Relaxed surfaces of Gd2Ni2In (Cmmm)

Miller indices refer to the conventional cell with roughly a = 3.9 Å, b = 14.2 Å, c = 3.8 Å. A slab's termination, or an adsorbate's site, needn't be the most stable one. Unless it was free, the lattice is the bulk crystal's, which may come from another functional.

A (001) slab (12 Gd, 6 In and 12 Ni atoms), relaxed in RPBE with the first 16 atoms held:
30
Lattice="3.9859 0 0 0 14.525 0 0 0 24.8392" pbc="T T F"
In 1.993 0 6.462
Ni 1.993 2.861 6.498
Ni 0 4.402 6.498
In 0 7.262 6.462
Ni 0 10.123 6.498
Ni 1.993 11.664 6.498
Gd 0 2.078 8.28
Gd 1.993 5.185 8.28
Gd 1.993 9.34 8.28
Gd 0 12.447 8.28
In 1.993 0 10.224
Ni 1.993 2.9 10.224
Ni 0 4.363 10.224
In 0 7.262 10.224
Ni 0 10.162 10.224
Ni 1.993 11.625 10.224
Gd 0 2.024 12.087
Gd 1.993 5.239 12.087
Gd 1.993 9.286 12.087
Gd 0 12.501 12.087
In 1.993 0 13.983
In 0 7.262 13.983
Ni 1.993 2.87 14.103
Ni 0 4.393 14.103
Ni 0 10.132 14.103
Ni 1.993 11.655 14.103
Gd 0 1.975 15.726
Gd 1.993 5.287 15.726
Gd 1.993 9.238 15.726
Gd 0 12.55 15.726

A (001) slab (12 Gd, 6 In and 12 Ni atoms), relaxed in RPBE with the first 14 atoms held:
30
Lattice="3.9859 0 0 0 14.525 0 0 0 24.8392" pbc="T T F"
Gd 0 1.978 6.585
Gd 1.993 5.285 6.585
Gd 1.993 9.24 6.585
Gd 0 12.547 6.585
Ni 1.993 2.869 8.213
Ni 0 4.393 8.213
Ni 0 10.132 8.213
Ni 1.993 11.656 8.213
In 1.993 0 8.309
In 0 7.262 8.309
Gd 0 2.008 10.224
Gd 1.993 5.254 10.224
Gd 1.993 9.271 10.224
Gd 0 12.517 10.224
In 1.993 0 12.133
Ni 1.993 2.899 12.063
Ni 0 4.364 12.063
In 0 7.262 12.133
Ni 0 10.161 12.063
Ni 1.993 11.626 12.063
Gd 0 2.084 14.035
Gd 1.993 5.179 14.035
Gd 1.993 9.346 14.035
Gd 0 12.441 14.035
In 1.993 0 15.843
Ni 1.993 2.859 15.817
Ni 0 4.403 15.817
In 0 7.262 15.843
Ni 0 10.122 15.817
Ni 1.993 11.666 15.817

A (001) slab with O added as an adsorbate (24 Gd, 12 In, 24 Ni and 1 O atoms), relaxed in RPBE with the first 32 atoms held:
61
Lattice="7.9718 0 0 0 14.525 0 0 0 24.8392" pbc="T T F"
In 1.993 0 6.462
In 5.979 0 6.462
Ni 1.993 2.861 6.498
Ni 5.979 2.861 6.498
Ni 0 4.402 6.498
Ni 3.986 4.402 6.498
In 0 7.262 6.462
In 3.986 7.262 6.462
Ni 0 10.123 6.498
Ni 3.986 10.123 6.498
Ni 1.993 11.664 6.498
Ni 5.979 11.664 6.498
Gd 0 2.078 8.28
Gd 3.986 2.078 8.28
Gd 1.993 5.185 8.28
Gd 5.979 5.185 8.28
Gd 1.993 9.34 8.28
Gd 5.979 9.34 8.28
Gd 0 12.447 8.28
Gd 3.986 12.447 8.28
In 1.993 0 10.224
In 5.979 0 10.224
Ni 1.993 2.9 10.224
Ni 5.979 2.9 10.224
Ni 0 4.363 10.224
Ni 3.986 4.363 10.224
In 0 7.262 10.224
In 3.986 7.262 10.224
Ni 0 10.162 10.224
Ni 3.986 10.162 10.224
Ni 1.993 11.625 10.224
Ni 5.979 11.625 10.224
Gd 4 2.022 12.098
Gd 7.958 2.022 12.098
Gd 1.993 5.231 12.094
Gd 5.979 5.247 12.102
Gd 1.993 9.294 12.091
Gd 5.979 9.282 12.075
Gd 4.015 12.511 12.091
Gd 7.943 12.511 12.091
Ni 1.993 11.681 13.851
In 1.993 0.002 13.992
In 0.043 7.285 14.015
In 3.943 7.285 14.015
Ni 1.993 2.874 14.112
Ni 5.979 2.853 14.139
Ni 3.991 4.399 14.123
Ni 7.967 4.399 14.123
Ni 3.998 10.137 14.074
Ni 7.96 10.137 14.074
Ni 5.979 11.637 14.149
In 5.979 14.473 14.086
Gd 0.013 1.973 15.742
Gd 3.973 1.973 15.742
Gd 1.993 5.28 15.74
Gd 5.979 5.3 15.738
Gd 5.979 9.223 15.696
Gd 1.993 9.449 15.844
Gd 0.181 12.477 15.847
Gd 3.805 12.477 15.847
O 1.993 11.485 16.748
